Relaxed point defects in KSr7Ir4Ta4O24 (P-4)

Each is one defect in a periodic cell, named by the atoms that it adds and removes. Nearby atoms may have rearranged, and its site needn't be the most stable one. Unless it was free, the lattice is the bulk crystal's, which may come from another functional.

One O vacancy (Ir8K2O47Sr14Ta8, net moment 1.1 μB), relaxed in r2SCAN:
79
Lattice="-7.9434 -7.9434 0 0 7.9434 7.9839 -15.8868 15.8868 15.9678" pbc="T T T"
O -2.195 0.044 2.108
Sr -8.03 -3.956 4.006
O -9.881 -2.067 4.017
O -2.013 2.078 3.969
O -11.912 -1.756 5.918
O -9.773 -0.016 5.854
O -6.16 0.049 5.881
Ta -9.937 -1.958 6.002
Ta -5.994 1.999 6
O -7.939 2.247 5.973
O -5.727 3.957 6.009
O -2.231 4.011 6.05
O -13.878 1.897 7.945
Sr -8.014 3.975 7.949
Sr -11.9 0.031 7.959
K -7.939 0.031 7.992
O -9.976 1.94 8.014
O -5.967 2.116 7.99
Sr -11.945 3.999 8.049
Sr -3.95 3.995 7.962
O -5.882 5.882 8.044
O -2.119 6.022 7.956
O -14.127 3.961 9.892
O -9.798 3.964 9.892
Ta -9.949 1.999 9.967
O -11.911 2.184 9.979
Ir -9.953 5.96 9.979
O -7.9 5.98 9.962
Ta -5.959 6 9.985
Ir -5.984 9.913 9.98
O -11.955 5.705 10.052
O -5.737 7.867 10.087
O -10.218 7.996 10.085
O -8.011 9.731 10.055
Sr -15.888 3.985 11.93
Sr -11.952 3.994 11.99
O -17.821 5.844 12.004
O -13.986 5.85 11.96
Sr -11.966 7.952 11.987
Sr -7.994 7.954 11.973
O -9.991 10.043 11.952
O -5.96 10.011 12.008
Sr -11.907 11.943 12.08
O -17.703 7.925 13.815
O -14.106 7.994 13.784
O -19.853 6.192 13.878
O -11.965 9.711 13.935
O -15.881 10.19 13.941
Ta -17.878 5.988 13.986
Ta -13.937 9.938 13.983
Ir -9.957 9.945 13.97
O -7.995 13.645 14.02
Ir -5.979 13.897 13.972
O -13.685 11.9 14.131
O -10.189 11.955 14.089
K -15.917 7.938 15.938
O -10.068 13.979 15.939
O -17.953 9.901 16.002
Sr -15.879 11.924 15.959
O -13.813 13.961 15.995
Sr -11.982 15.901 16.035
O -17.612 11.904 17.872
Ta -17.892 9.947 17.955
Ir -21.879 10.288 17.965
O -19.878 10.295 17.966
O -19.919 13.606 18.037
Ir -17.891 13.894 17.968
Ta -13.934 13.927 17.955
O -15.882 14.076 17.959
O -15.905 17.89 18.02
O -13.641 15.789 18.098
O -21.928 13.721 19.919
Sr -15.875 15.905 19.876
Sr -19.835 15.944 20.027
O -13.923 18.136 19.964
O -19.909 17.649 21.995
Ir -17.896 17.881 21.96
O -15.938 21.606 22.008
Ir -13.919 21.844 21.957
